Relaxed point defects in Mg2CdZnSe4 (I-42m)

Each is one defect in a periodic cell, named by the atoms that it adds and removes. Nearby atoms may have rearranged, and its site needn't be the most stable one. Unless it was free, the lattice is the bulk crystal's, which may come from another functional.

V in place of one Cd atom (Cd11Mg24Se48VZn12, charge +1, atomic moments summing to 1.8 μB), relaxed in r2SCAN+rVV10:
96
Lattice="-8.8773 -8.8773 -5.8528 8.8773 -8.8773 -5.8528 5.9182 -5.9182 11.7056" pbc="T T T"
Mg 0.019 -14.808 -8.781
Se 1.4 -16.351 -7.301
Se -1.403 -13.259 -7.334
Se 4.558 -13.195 -7.322
Cd 2.981 -14.772 -5.852
Zn -0.009 -11.852 -5.862
Cd 2.927 -8.883 -5.852
Zn 5.922 -11.85 -5.807
Se 7.417 -7.418 -4.51
Se 4.522 -16.355 -4.389
Se 1.392 -13.235 -4.4
Se 7.325 -13.245 -4.389
Se -1.397 -10.457 -4.399
Se 4.518 -10.437 -4.397
Se -4.516 -7.32 -4.387
Se 1.382 -7.311 -4.385
Mg 2.95 -17.744 -2.928
Mg -0.002 -14.799 -2.93
Mg 5.912 -14.8 -2.909
Mg -2.967 -11.833 -2.931
Mg 2.95 -11.843 -2.927
Mg 8.852 -11.826 -2.926
Mg -5.932 -8.851 -2.926
Mg -0.007 -8.889 -2.93
Mg 5.927 -8.901 -2.933
Mg -2.947 -5.92 -2.916
Mg 2.961 -5.932 -2.936
Se 4.365 -19.308 -1.461
Se 1.559 -16.188 -1.453
Se 7.501 -16.184 -1.458
Se -1.574 -13.403 -1.473
Se 4.341 -13.402 -1.456
Se -4.379 -10.269 -1.481
Se 1.562 -10.275 -1.466
Se 7.48 -10.27 -1.455
Se -1.575 -7.505 -1.458
Se 4.371 -7.488 -1.482
Se 1.554 -4.365 -1.467
Cd 5.919 -17.724 0.005
Zn 2.944 -14.79 0.013
Zn 8.888 -14.779 0.002
Cd -0.006 -11.839 -0.01
Cd 5.906 -11.843 0.007
Cd 11.827 -11.827 0.003
Zn -2.978 -8.889 0.01
Zn 2.96 -8.881 -0.012
Zn 8.87 -8.871 0.01
Cd -0.002 -5.951 -0.002
Cd 5.898 -5.909 0.009
Zn 2.959 -2.964 -0.045
V -0.002 -0.003 -0.001
Se 1.458 -1.458 1.35
Se 7.475 -19.312 1.466
Se 4.343 -16.181 1.47
Se 10.294 -16.182 1.471
Se 1.533 -13.403 1.485
Se 7.484 -13.401 1.461
Se -1.579 -10.297 1.475
Se 4.343 -10.273 1.462
Se 10.266 -10.268 1.467
Se 1.57 -7.495 1.461
Se 7.467 -7.476 1.461
Se 4.314 -4.323 1.459
Mg 2.964 -17.762 2.918
Mg 8.882 -17.738 2.928
Mg -0.014 -14.822 2.929
Mg 5.915 -14.787 2.928
Mg 11.848 -14.774 2.926
Mg -2.986 -11.848 2.928
Mg 2.952 -11.838 2.926
Mg 8.866 -11.833 2.923
Mg -0.01 -8.883 2.92
Mg 5.91 -8.88 2.924
Mg 2.95 -5.92 2.923
Se 1.399 -16.355 4.39
Se 7.299 -16.368 4.384
Se 4.524 -13.214 4.393
Se 10.43 -13.247 4.39
Se 1.354 -10.476 4.393
Se 7.31 -10.438 4.395
Se 4.509 -7.32 4.387
Se 1.394 -4.5 4.37
Se -1.502 -13.338 4.505
Zn 11.827 -11.831 5.795
Cd 2.941 -8.892 5.841
Cd 8.895 -8.898 5.846
Zn 5.921 -5.929 5.835
Cd 2.982 -14.792 5.851
Zn -0.001 -11.837 5.899
Zn 5.919 -11.825 5.858
Se 10.472 -10.478 7.312
Se 4.519 -10.421 7.33
Se 7.317 -7.323 7.304
Se 4.528 -4.529 7.303
Mg 5.938 -8.87 8.777
Se 4.46 -7.381 10.356

V in place of one Cd atom (Cd11Mg24Se48VZn12, charge +2, atomic moments summing to 1 μB), relaxed in r2SCAN+rVV10:
96
Lattice="-8.8773 -8.8773 -5.8528 8.8773 -8.8773 -5.8528 5.9182 -5.9182 11.7056" pbc="T T T"
Se -1.422 -16.319 -10.44
Mg 0.043 -14.799 -8.753
Se 1.397 -16.353 -7.286
Se -1.41 -13.264 -7.341
Se 4.565 -13.184 -7.321
Cd 2.948 -20.692 -5.852
Zn -0.007 -11.853 -5.869
Zn -0.009 -17.743 -5.812
Cd 2.988 -14.765 -5.842
Zn 5.885 -11.878 -5.754
Se 1.396 -19.143 -4.376
Se 4.532 -16.348 -4.391
Se 1.395 -13.232 -4.407
Se 7.341 -13.243 -4.386
Se -1.39 -10.46 -4.406
Se 4.513 -10.417 -4.394
Se -4.51 -7.326 -4.382
Se 1.377 -7.307 -4.388
Mg 2.964 -5.938 -2.951
Mg 2.953 -17.729 -2.933
Mg 0.003 -14.793 -2.931
Mg 5.915 -14.799 -2.898
Mg -2.961 -11.826 -2.937
Mg 2.944 -11.844 -2.922
Mg 8.833 -11.827 -2.899
Mg -0.003 -8.891 -2.934
Mg 5.925 -8.919 -2.909
Mg -5.925 -8.827 -2.903
Mg -2.938 -5.917 -2.905
Se 4.385 -19.296 -1.463
Se 1.563 -16.183 -1.453
Se 7.517 -16.175 -1.459
Se -1.571 -13.396 -1.481
Se 4.34 -13.398 -1.456
Se -4.381 -10.267 -1.488
Se 1.566 -10.27 -1.469
Se -1.573 -7.511 -1.46
Se 4.381 -7.479 -1.49
Se 1.543 -4.372 -1.477
Se 7.487 -10.26 -1.439
Zn 2.914 -20.666 -0.116
Zn 3.004 -3.008 -0.107
Cd 5.924 -17.694 0.004
Zn 2.941 -14.784 0.014
Zn 8.894 -14.769 0.006
Cd -0.002 -11.835 -0.019
Cd 5.899 -11.847 0.014
Zn -2.977 -8.886 0.009
Zn 2.968 -8.884 -0.02
Cd -0.001 -5.97 -0.001
Cd 5.903 -5.911 0.016
V 0.001 0 0.003
Se 1.427 -1.431 1.27
Se -4.343 -13.403 1.438
Se 7.465 -19.304 1.469
Se 4.343 -16.169 1.469
Se 10.304 -16.18 1.474
Se 1.525 -13.396 1.49
Se 7.488 -13.396 1.458
Se -1.574 -10.297 1.474
Se 4.345 -10.271 1.459
Se 1.581 -7.498 1.456
Se 7.465 -7.47 1.471
Se 4.312 -4.314 1.457
Mg 2.973 -17.758 2.905
Mg 8.885 -17.727 2.933
Mg -0.01 -14.84 2.904
Mg 5.916 -14.777 2.925
Mg 11.849 -14.75 2.901
Mg -3.001 -11.835 2.901
Mg 2.954 -11.835 2.924
Mg 8.861 -11.828 2.918
Mg -0.006 -8.877 2.916
Mg 5.909 -8.883 2.924
Mg 2.949 -5.918 2.918
Se 7.292 -16.368 4.376
Se 1.408 -16.34 4.382
Se 10.428 -13.26 4.384
Se 4.529 -13.202 4.391
Se 1.35 -10.477 4.392
Se 7.311 -10.437 4.395
Se 4.505 -7.319 4.379
Se 1.401 -4.49 4.366
Se -1.536 -13.361 4.579
Cd 3.005 -14.786 5.849
Cd 8.824 -14.799 5.847
Cd 2.944 -8.889 5.835
Cd 8.895 -8.894 5.829
Zn 5.916 -5.92 5.807
Zn 0.035 -11.799 5.943
Zn 5.92 -11.818 5.858
Se 10.478 -10.479 7.304
Se 4.514 -10.413 7.335
Se 7.311 -7.312 7.287
Mg 5.961 -8.873 8.75
Se 4.498 -7.349 10.433

V in place of one Cd atom (Cd5Mg12Se24VZn6, charge +3), loosely relaxed in HSE06:
48
Lattice="2.9591 -8.8773 -5.8528 2.9591 8.8773 -5.8528 8.8773 -2.9591 5.8528" pbc="T T T"
Mg 5.818 -2.96 -8.733
Se 7.246 -4.542 -7.357
Se 4.532 -1.366 -7.296
Se 10.367 -1.429 -7.342
Se 7.303 1.386 -7.257
Se 4.509 4.467 -7.313
Cd 8.78 -2.974 -5.846
Zn 5.901 0.001 -5.774
Cd 2.966 2.869 -5.849
V 2.958 8.871 -5.849
Zn 5.989 -5.81 -5.701
Se 13.424 -1.597 -4.618
Se 4.323 7.504 -4.6
Se 7.342 -7.341 -4.418
Se 4.462 -4.499 -4.386
Se 10.413 -4.511 -4.418
Se 7.294 -1.407 -4.352
Se 10.477 1.394 -4.354
Se 4.491 1.385 -4.304
Se 7.317 4.545 -4.326
Mg 5.921 -8.772 -2.897
Mg 3.039 -5.927 -2.88
Mg 8.864 -5.911 -2.929
Mg 11.819 -3.058 -2.915
Mg 5.906 -2.969 -2.911
Mg 2.965 -0.096 -2.946
Mg 8.897 -0.036 -2.944
Mg 5.908 2.955 -2.904
Se 10.297 -7.467 -1.479
Se 7.465 -4.373 -1.481
Se 10.318 -1.584 -1.526
Se 7.561 1.606 -1.514
Se 4.381 -1.526 -1.441
Se 10.487 4.559 -1.256
Se 1.34 1.35 -1.246
Zn 8.742 -8.76 -0.169
Zn 3.091 -3.079 -0.133
Zn 8.89 -2.967 -0.08
Cd 5.933 -5.903 0.017
Cd 11.823 -5.871 -0.012
Cd 6.002 0.039 -0.043
Zn 8.798 2.841 0.15
Se 10.254 -4.332 1.445
Se 7.522 -1.563 1.413
Se 10.312 1.504 1.487
Mg 8.99 -5.941 2.886
Mg 5.923 -2.839 2.869
Mg 8.802 0.006 2.89

V in place of one Cd atom (Cd5Mg12Se24VZn6, charge +2, atomic moments summing to 1 μB), relaxed in HSE06:
48
Lattice="2.9591 -8.8773 -5.8528 2.9591 8.8773 -5.8528 8.8773 -2.9591 5.8528" pbc="T T T"
Mg 5.86 -2.951 -8.759
Se 10.381 -1.418 -7.354
Se 7.26 -4.538 -7.344
Se 4.532 -1.376 -7.307
Se 7.302 1.384 -7.285
Se 4.519 4.472 -7.33
Cd 8.817 -2.972 -5.853
Zn 5.933 -5.876 -5.77
Zn 5.903 0.001 -5.792
Cd 2.97 2.905 -5.849
V 2.958 8.874 -5.849
Se 13.368 -1.544 -4.586
Se 4.371 7.45 -4.574
Se 7.336 -7.33 -4.412
Se 4.487 -4.504 -4.385
Se 10.426 -4.513 -4.41
Se 7.315 -1.401 -4.368
Se 10.48 1.394 -4.375
Se 7.32 4.549 -4.353
Se 4.496 1.396 -4.321
Mg 5.907 -8.81 -2.93
Mg 3.01 -5.94 -2.918
Mg 8.868 -5.908 -2.936
Mg 5.921 -2.964 -2.924
Mg 11.84 -3.022 -2.934
Mg 2.954 -0.062 -2.929
Mg 8.899 -0.014 -2.94
Mg 5.92 2.965 -2.909
Se 10.289 -7.465 -1.486
Se 7.469 -4.371 -1.475
Se 10.322 -1.57 -1.515
Se 4.384 -1.538 -1.455
Se 7.553 1.608 -1.49
Se 1.407 1.407 -1.288
Se 10.436 4.498 -1.295
Zn 8.808 -8.821 -0.123
Zn 3.033 -3.021 -0.096
Zn 8.896 -2.964 -0.065
Cd 5.925 -5.915 0.007
Cd 11.831 -5.893 -0.01
Cd 5.983 0.033 -0.03
Zn 8.864 2.909 0.097
Se 10.266 -4.342 1.449
Se 7.514 -1.566 1.425
Se 10.304 1.511 1.492
Mg 8.954 -5.925 2.906
Mg 5.94 -2.886 2.897
Mg 8.83 -0.01 2.912

V in place of one Cd atom (Cd5Mg12Se24VZn6, charge +1, atomic moments summing to 1.8 μB), relaxed in HSE06:
48
Lattice="2.9591 -8.8773 -5.8528 2.9591 8.8773 -5.8528 8.8773 -2.9591 5.8528" pbc="T T T"
Mg 5.883 -2.954 -8.776
Se 7.271 -4.538 -7.338
Se 4.519 -1.392 -7.312
Se 10.395 -1.413 -7.337
Se 7.306 1.392 -7.299
Se 4.523 4.49 -7.325
Cd 8.831 -2.975 -5.854
Cd 2.964 2.93 -5.851
Zn 5.909 -5.91 -5.811
Zn 5.903 0 -5.819
Cd 8.878 2.96 -5.844
V 2.957 8.871 -5.849
Se 13.322 -1.498 -4.503
Se 4.416 7.401 -4.491
Se 7.325 -7.326 -4.401
Se 4.503 -4.511 -4.384
Se 10.424 -4.518 -4.397
Se 7.314 -1.398 -4.373
Se 10.467 1.396 -4.373
Se 7.315 4.542 -4.362
Se 4.501 1.396 -4.345
Mg 5.901 -8.847 -2.936
Mg 2.981 -5.937 -2.932
Mg 8.867 -5.917 -2.929
Mg 5.919 -2.961 -2.921
Mg 11.843 -2.991 -2.94
Mg 2.947 -0.031 -2.915
Mg 8.892 -0.007 -2.932
Mg 5.917 2.963 -2.917
Se 10.276 -7.478 -1.478
Se 7.471 -4.367 -1.468
Se 10.303 -1.57 -1.496
Se 4.375 -1.546 -1.458
Se 7.528 1.596 -1.481
Se 1.454 1.454 -1.358
Se 10.378 4.45 -1.362
Zn 8.849 -8.867 -0.056
Cd 11.829 -5.912 -0.007
Zn 2.986 -2.974 -0.043
Zn 8.89 -2.966 -0.031
Cd 5.96 0.025 -0.018
Zn 8.882 2.944 0.055
Se 7.493 -1.566 1.444
Se 10.274 -4.354 1.46
Se 10.284 1.523 1.487
Mg 8.916 -5.915 2.93
Mg 5.934 -2.924 2.925
Mg 8.849 -0.02 2.931

V in place of one Cd atom (Cd5Mg12Se24VZn6, atomic moments summing to 2.6 μB), relaxed in HSE06:
48
Lattice="2.9591 -8.8773 -5.8528 2.9591 8.8773 -5.8528 8.8773 -2.9591 5.8528" pbc="T T T"
Mg 5.917 -2.923 -8.818
Se 10.431 -1.384 -7.352
Se 7.311 -4.493 -7.349
Se 4.514 -1.398 -7.324
Se 7.312 1.393 -7.322
Se 4.525 4.502 -7.342
Cd 8.882 -2.948 -5.869
Zn 5.89 5.93 -5.852
Zn 5.948 -5.877 -5.837
Cd 2.959 -2.948 -5.837
Zn 5.911 -0.002 -5.848
Cd 8.872 2.953 -5.849
Se 13.317 -1.468 -4.473
Se 4.448 7.394 -4.473
Se 7.331 -7.302 -4.376
Se 4.529 -4.502 -4.37
Se 10.427 -4.521 -4.381
Se 7.317 -1.401 -4.38
Se 4.51 1.393 -4.37
Se 10.449 1.378 -4.388
Se 7.301 4.527 -4.384
Mg 5.892 -8.87 -2.965
Mg 2.965 -5.944 -2.962
Mg 11.869 -2.955 -2.968
Mg 8.88 -5.913 -2.905
Mg 5.923 -2.951 -2.908
Mg 2.952 0.023 -2.885
Mg 8.884 -0.012 -2.924
Mg 11.823 2.947 -2.917
Mg 5.914 2.959 -2.924
Mg 8.872 5.901 -2.918
Se 10.287 -7.474 -1.461
Se 7.482 -4.353 -1.452
Se 4.353 -1.561 -1.458
Se 10.289 -1.586 -1.486
Se 7.458 1.531 -1.471
Se 1.558 1.554 -1.371
Se 10.245 4.32 -1.428
Zn 8.9 -8.9 -0.004
Zn 8.891 -2.962 0.016
Cd 5.916 -0.02 0.028
Cd 11.837 -0.009 -0.01
Zn 8.833 2.907 0.028
Se 10.279 -4.352 1.506
Se 7.495 -1.568 1.502
Se 10.273 1.538 1.483
Mg 8.901 -0.015 2.97
V 8.85 -2.989 5.736

V in place of one Cd atom (Cd5Mg12Se24VZn6, charge -1, atomic moments summing to 3.1 μB), relaxed in HSE06:
48
Lattice="2.9591 -8.8773 -5.8528 2.9591 8.8773 -5.8528 8.8773 -2.9591 5.8528" pbc="T T T"
Mg 5.937 -2.913 -8.836
Mg 8.83 -0.014 -8.827
Mg 5.886 2.915 -8.834
Se 7.329 -4.478 -7.347
Se 4.517 -1.4 -7.332
Se 10.443 -1.358 -7.344
Se 7.309 1.399 -7.325
Se 4.527 4.491 -7.332
Zn 5.938 -5.866 -5.855
Cd 2.96 -2.958 -5.853
Cd 8.905 -2.937 -5.875
Zn 5.908 0.001 -5.851
Zn 11.876 -0.034 -5.806
Cd 2.962 2.947 -5.848
Cd 8.879 2.935 -5.832
Zn 5.878 5.925 -5.834
Se 13.324 -1.49 -4.482
Se 4.475 7.363 -4.465
Se 7.317 -7.299 -4.368
Se 4.52 -4.5 -4.361
Se 10.418 -4.516 -4.361
Se 7.327 -1.395 -4.379
Se 4.492 1.358 -4.355
Se 10.476 1.409 -4.356
Se 7.306 4.505 -4.381
Mg 11.883 -2.928 -2.979
Mg 8.875 -5.921 -2.898
Mg 5.922 -2.949 -2.913
Mg 8.894 0.01 -2.923
Mg 5.902 2.944 -2.928
Mg 8.865 5.889 -2.904
Mg 2.894 -0.005 -2.841
Mg 11.839 3.02 -2.848
Se 10.279 -7.486 -1.462
Se 7.47 -4.358 -1.453
Se 4.357 -1.577 -1.455
Se 10.281 -1.581 -1.481
Se 7.439 1.52 -1.464
Se 1.596 1.613 -1.42
Se 10.201 4.318 -1.44
Zn 8.88 -2.958 0.015
Cd 5.895 -0.026 0.036
Zn 8.831 2.94 0.005
Se 10.28 -4.358 1.474
Se 7.485 -1.568 1.505
Se 10.267 1.555 1.474
Mg 8.913 -0.01 2.964
V 8.928 -3.033 5.619

V in place of one Cd atom (Cd5Mg12Se24VZn6, charge -3), relaxed in HSE06:
48
Lattice="2.9591 -8.8773 -5.8528 2.9591 8.8773 -5.8528 8.8773 -2.9591 5.8528" pbc="T T T"
Mg 5.906 -2.962 -8.812
Mg 8.825 -0.024 -8.836
Mg 5.886 2.91 -8.819
Se 10.424 -1.383 -7.375
Se 4.51 4.505 -7.357
Se 7.309 -4.52 -7.345
Se 4.503 -1.422 -7.323
Se 7.315 1.395 -7.317
Zn 5.881 -5.935 -5.904
Zn 5.91 -0.014 -5.856
Cd 2.951 -2.983 -5.812
Cd 8.903 -2.952 -5.84
Zn 11.878 -0.071 -5.813
Cd 2.96 2.968 -5.818
Cd 8.875 2.963 -5.809
Zn 5.842 5.967 -5.821
Se 13.343 -1.525 -4.476
Se 7.279 -7.308 -4.397
Se 4.524 -4.555 -4.373
Se 10.438 -4.56 -4.379
Se 7.293 -1.413 -4.371
Se 4.515 1.366 -4.367
Se 10.451 1.368 -4.38
Se 7.279 4.542 -4.39
Se 4.381 7.389 -4.447
Mg 11.875 -2.967 -2.992
Mg 8.865 -5.953 -2.941
Mg 5.895 -2.976 -2.926
Mg 2.923 -0.002 -2.914
Mg 8.869 -0.015 -2.94
Mg 5.913 2.953 -2.939
Mg 11.796 2.974 -2.912
Mg 8.881 5.901 -2.929
Se 10.267 -7.491 -1.47
Se 7.481 -4.368 -1.484
Se 4.336 -1.575 -1.481
Se 10.303 -1.573 -1.509
Se 7.485 1.562 -1.489
Se 1.494 1.493 -1.435
Se 10.321 4.432 -1.429
Zn 8.895 -2.953 -0.022
Cd 5.905 -0.003 0.011
Zn 8.91 2.979 -0.035
Se 7.476 -1.586 1.447
Se 10.252 -4.366 1.466
Se 10.23 1.541 1.486
Mg 8.86 -0.048 2.945
V 8.887 -2.977 5.788

V in place of one Cd atom (Cd5Mg12Se24VZn6, charge -2, atomic moments summing to 3.5 μB), relaxed in HSE06:
48
Lattice="2.9591 -8.8773 -5.8528 2.9591 8.8773 -5.8528 8.8773 -2.9591 5.8528" pbc="T T T"
Mg 5.933 -2.925 -8.835
Mg 8.828 0.003 -8.817
Mg 5.897 2.912 -8.835
Se 7.331 -4.478 -7.344
Se 4.529 -1.392 -7.339
Se 10.436 -1.354 -7.346
Se 7.311 1.407 -7.307
Se 4.52 4.48 -7.333
Zn 5.933 -5.875 -5.862
Cd 2.973 -2.952 -5.846
Cd 8.908 -2.934 -5.845
Zn 5.909 0.004 -5.836
Zn 11.891 -0.041 -5.804
Cd 2.956 2.944 -5.809
Cd 8.891 2.943 -5.805
Zn 5.872 5.922 -5.836
Se 13.349 -1.495 -4.488
Se 7.302 -7.29 -4.37
Se 4.526 -4.512 -4.365
Se 10.428 -4.523 -4.361
Se 7.321 -1.391 -4.368
Se 10.489 1.396 -4.353
Se 7.289 4.51 -4.38
Se 4.49 7.358 -4.437
Se 4.492 1.35 -4.342
Mg 11.895 -2.93 -2.995
Mg 8.872 -5.92 -2.91
Mg 5.913 -2.948 -2.919
Mg 8.897 0.01 -2.928
Mg 5.897 2.941 -2.931
Mg 8.856 5.921 -2.929
Mg 2.882 -0.006 -2.843
Se 10.279 -7.481 -1.466
Se 7.47 -4.353 -1.46
Se 4.349 -1.574 -1.456
Se 10.301 -1.577 -1.499
Se 7.448 1.529 -1.469
Se 10.185 4.328 -1.488
Se 1.567 1.595 -1.414
Zn 8.893 -2.953 -0.003
Cd 5.892 -0.012 0.041
Zn 8.839 2.946 0.003
Se 10.275 -4.354 1.468
Se 7.49 -1.568 1.483
Se 10.253 1.566 1.475
Mg 8.889 -5.861 2.996
Mg 8.899 -0.019 2.959
V 8.912 -3.086 5.643
